Relaxed structures: R-3m RbErO2(10-14) on R-3m NaTmS2(0001)

2 cells of RbErO2(10-14) on 4 of NaTmS2(0001), with [1-210] along [1-100]; the film is strained by +2.8% and −1.5% in the plane and −0.5% along its normal. The learned potential PET-MAD placed the film on the substrate, for up to three pairs of terminations. DFT then relaxed up to 6 Å on each side of the interface, with the rest of the substrate held and the rest of the film rigid, and the same atoms of each slab alone.

The interface (16 Er, 12 Na, 32 O, 16 Rb, 24 S and 12 Tm atoms), relaxed in r2SCAN+rVV10:
112
Lattice="-5.844 -3.374 0 3.896 -6.7481 0 0 0 53.76" pbc="T T F"
Na -0.026 -6.763 7.224
Na -1.974 -3.389 7.224
S -1.95 -7.872 8.649
S -3.898 -4.498 8.649
S -0.004 -4.501 8.597
S -1.952 -1.127 8.597
Tm 1.961 -5.617 10.14
Tm 0.013 -2.243 10.14
Tm -0.022 -9.009 10.184
Tm -1.97 -5.635 10.184
S 3.878 -6.758 11.701
S 0.016 -6.737 11.696
S -1.932 -3.363 11.696
S 1.93 -3.384 11.701
Na -1.948 -7.873 13.481
Na -3.896 -4.499 13.481
Na 0 -4.499 13.481
Na -1.948 -1.125 13.481
S -1.948 -5.623 15.266
S 1.948 -5.623 15.266
S -3.896 -2.249 15.266
S 0 -2.249 15.266
Tm 0 -6.748 16.756
Tm -1.948 -3.374 16.756
Tm 1.948 -3.374 16.756
Tm 0 0 16.756
S -1.948 -7.873 18.246
S -3.896 -4.499 18.246
S 0 -4.499 18.246
S -1.948 -1.125 18.246
Na -1.948 -5.623 20.031
Na 1.948 -5.623 20.031
Na -3.896 -2.249 20.031
Na 0 -2.249 20.031
S -0.017 -6.755 21.835
S -3.881 -6.739 21.835
S -5.829 -3.368 21.832
S -1.958 -3.383 21.83
Tm -1.964 -7.883 23.345
Tm -3.908 -4.51 23.342
Tm 0.015 -4.487 23.303
Tm -1.932 -1.118 23.299
S 1.951 -5.621 24.771
S -3.905 -2.278 24.821
S 0.002 -2.242 24.807
S -1.944 -5.605 24.869
Na 0.067 -6.808 26.19
Na -1.929 -3.254 26.301
Rb 1.119 -3.907 27.599
O 0.675 -7.018 28.272
O -2.255 -8.676 28.423
Rb -2.046 -5.684 28.361
Er -1.032 -0.61 28.53
Er -0.134 -9.065 28.61
O -1.768 -2.824 28.566
O -4.661 -4.47 28.689
O -3.875 -2.467 30.738
O -0.979 -0.804 30.68
Rb -2.713 -7.931 30.95
Rb 0.267 -6.209 30.876
Er -4.591 -4.654 30.92
Er -1.647 -2.963 30.901
O -2.385 -5.076 31.147
O 0.532 -3.385 31.168
O -4.543 -4.693 33.195
O -1.621 -3.006 33.195
Rb -0.396 -8.543 33.432
Rb 2.526 -6.856 33.432
Er -2.342 -5.167 33.431
Er 0.58 -3.48 33.431
O -3.064 -7.327 33.669
O -0.142 -5.64 33.669
O -2.287 -5.227 35.711
O 0.635 -3.54 35.711
Er -3.008 -7.388 35.948
Er -0.086 -5.701 35.948
Rb -4.958 -4.016 35.948
Rb -2.036 -2.329 35.948
O -0.808 -7.861 36.185
O 2.114 -6.174 36.185
O -2.953 -7.449 38.227
O -0.031 -5.761 38.227
Er -0.751 -7.922 38.464
Er 2.171 -6.235 38.464
Rb -2.702 -4.55 38.465
Rb 0.22 -2.863 38.465
O -5.37 -3.334 38.701
O -2.448 -1.647 38.701
O -0.696 -7.983 40.744
O 2.226 -6.295 40.744
Rb -3.367 -6.771 40.981
Rb -0.445 -5.084 40.981
Er -5.313 -3.395 40.98
Er -2.391 -1.708 40.98
O -3.114 -3.868 41.218
O -0.192 -2.181 41.218
O -5.272 -3.481 43.308
O -2.35 -1.794 43.308
Rb -1.062 -7.411 43.552
Rb 1.86 -5.724 43.552
Er -3.064 -3.929 43.562
Er -0.142 -2.242 43.562
O -3.741 -6.13 43.74
O -0.819 -4.443 43.74
O -2.967 -4.095 45.842
O -0.045 -2.408 45.842
Er -3.633 -6.315 45.929
Er -0.711 -4.628 45.929
O -1.461 -6.701 46.18
O 1.461 -5.014 46.18
Rb -1.716 -9.662 46.447
Rb 1.206 -7.975 46.447

The strained slab of R-3m RbErO2(10-14) alone (16 Er, 32 O and 16 Rb atoms), relaxed in r2SCAN+rVV10:
64
Lattice="-5.844 -3.374 0 3.896 -6.7481 0 0 0 32" pbc="T T F"
Rb -2.03 -5.684 6.901
Rb 0.891 -3.995 6.889
O -2.243 -8.693 7.128
O 0.679 -7.006 7.128
Er -3.983 -2.306 7.385
Er -1.061 -0.619 7.386
O -4.665 -4.497 7.456
O -1.743 -2.81 7.456
O -3.881 -2.481 9.521
O -0.959 -0.794 9.521
Rb -2.682 -7.936 9.717
Rb 0.24 -6.247 9.716
Er -4.57 -4.663 9.71
Er -1.648 -2.975 9.71
O -2.374 -5.092 9.938
O 0.548 -3.405 9.938
O -4.529 -4.714 11.995
O -1.607 -3.027 11.995
Rb -0.382 -8.563 12.232
Rb 2.54 -6.876 12.232
Er -2.328 -5.187 12.231
Er 0.594 -3.5 12.231
O -3.05 -7.347 12.469
O -0.128 -5.66 12.469
O -2.273 -5.248 14.511
O 0.649 -3.561 14.511
Er -2.994 -7.409 14.748
Er -0.072 -5.721 14.748
Rb -4.944 -4.036 14.748
Rb -2.022 -2.349 14.748
O -0.794 -7.881 14.985
O 2.128 -6.194 14.985
O -2.939 -7.469 17.028
O -0.017 -5.782 17.028
Er -0.737 -7.942 17.264
Er 2.185 -6.255 17.264
Rb -2.688 -4.57 17.265
Rb 0.234 -2.883 17.265
O -5.356 -3.354 17.502
O -2.434 -1.667 17.502
O -0.682 -8.003 19.544
O 2.24 -6.316 19.544
Rb -3.353 -6.791 19.781
Rb -0.431 -5.104 19.781
Er -5.299 -3.416 19.78
Er -2.377 -1.728 19.78
O -3.099 -3.889 20.018
O -0.177 -2.201 20.018
O -5.258 -3.501 22.108
O -2.336 -1.814 22.108
Rb -1.048 -7.432 22.352
Rb 1.874 -5.745 22.352
Er -3.05 -3.95 22.362
Er -0.128 -2.263 22.362
O -3.727 -6.15 22.54
O -0.805 -4.463 22.54
O -2.953 -4.115 24.642
O -0.031 -2.428 24.642
Er -3.619 -6.335 24.729
Er -0.697 -4.648 24.729
O -1.447 -6.721 24.98
O 1.475 -5.034 24.98
Rb -1.702 -9.682 25.248
Rb 1.22 -7.995 25.248
